Relaxed structures: P-3m1 Ag2F(01-11) on P-3m1 MgBr2(0001)

6 cells of Ag2F(01-11) on 9 of MgBr2(0001), with [1-213] along [1-100]; the film is strained by +4.3% and −2.1% in the plane and −1.9% along its normal. The learned potential PET-MAD placed the film on the substrate, for up to three pairs of terminations. DFT then relaxed up to 6 Å on each side of the interface, with the rest of the substrate held and the rest of the film rigid, and the same atoms of each slab alone.

The strained slab of P-3m1 Ag2F(01-11) alone (60 Ag and 30 F atoms), relaxed in r2SCAN+rVV10:
90
Lattice="0 6.6227 0 -17.2063 -3.3114 0 0 0 23.04" pbc="T T F"
F -15.338 1.581 6.827
F -12.469 2.127 6.828
F -9.597 2.672 6.827
F -6.733 3.226 6.826
F -3.866 3.781 6.825
F -0.998 4.334 6.825
Ag -16.323 -0.688 6.859
Ag -13.455 -0.137 6.859
Ag -10.587 0.41 6.858
Ag -7.718 0.958 6.857
Ag -4.852 1.514 6.858
Ag -1.985 2.069 6.858
Ag -14.388 3.794 6.987
Ag -11.52 4.341 6.987
Ag -8.652 4.888 6.985
Ag -5.782 5.441 6.986
Ag -2.914 5.997 6.985
Ag -0.048 6.551 6.986
Ag -15.106 0.721 9.124
Ag -12.238 1.271 9.124
Ag -9.37 1.82 9.125
Ag -6.503 2.371 9.124
Ag -3.635 2.925 9.124
Ag -0.768 3.479 9.125
Ag -16.018 -1.964 9.287
Ag -13.15 -1.412 9.287
Ag -10.281 -0.863 9.286
Ag -7.413 -0.314 9.286
Ag -4.546 0.24 9.286
Ag -1.679 0.794 9.286
F -16.98 2.39 9.263
F -14.111 2.942 9.263
F -11.241 3.49 9.262
F -8.375 4.04 9.261
F -5.507 4.592 9.262
F -2.642 5.146 9.262
F -15.779 -2.783 11.529
F -12.911 -2.231 11.529
F -10.043 -1.68 11.529
F -7.176 -1.128 11.529
F -4.308 -0.576 11.529
F -1.44 -0.024 11.529
Ag -16.763 1.581 11.453
Ag -13.895 2.133 11.453
Ag -11.027 2.685 11.453
Ag -8.16 3.237 11.453
Ag -5.292 3.789 11.453
Ag -2.424 4.34 11.453
Ag -14.799 -0.526 11.603
Ag -11.931 0.026 11.603
Ag -9.064 0.578 11.603
Ag -6.196 1.13 11.603
Ag -3.328 1.682 11.603
Ag -0.461 2.234 11.603
F -14.606 -1.328 13.806
F -11.738 -0.776 13.806
F -8.87 -0.224 13.806
F -6.003 0.328 13.806
F -3.135 0.88 13.806
F -0.267 1.432 13.806
Ag -15.564 3.02 13.753
Ag -12.696 3.572 13.753
Ag -9.828 4.123 13.753
Ag -6.961 4.675 13.753
Ag -4.093 5.227 13.753
Ag -1.225 5.779 13.753
Ag -16.469 0.319 13.92
Ag -13.601 0.87 13.92
Ag -10.734 1.422 13.92
Ag -7.866 1.974 13.92
Ag -4.998 2.526 13.92
Ag -2.131 3.078 13.92
Ag -14.344 -2.213 16.075
Ag -11.476 -1.661 16.075
Ag -8.609 -1.109 16.075
Ag -5.741 -0.557 16.075
Ag -2.873 -0.005 16.075
Ag -0.005 0.546 16.075
Ag -15.262 1.708 16.197
Ag -12.394 2.26 16.197
Ag -9.527 2.812 16.197
Ag -6.659 3.364 16.197
Ag -3.791 3.915 16.197
Ag -0.924 4.467 16.197
F -16.245 -0.517 16.268
F -13.378 0.034 16.268
F -10.51 0.586 16.268
F -7.642 1.138 16.268
F -4.774 1.69 16.268
F -1.907 2.242 16.268
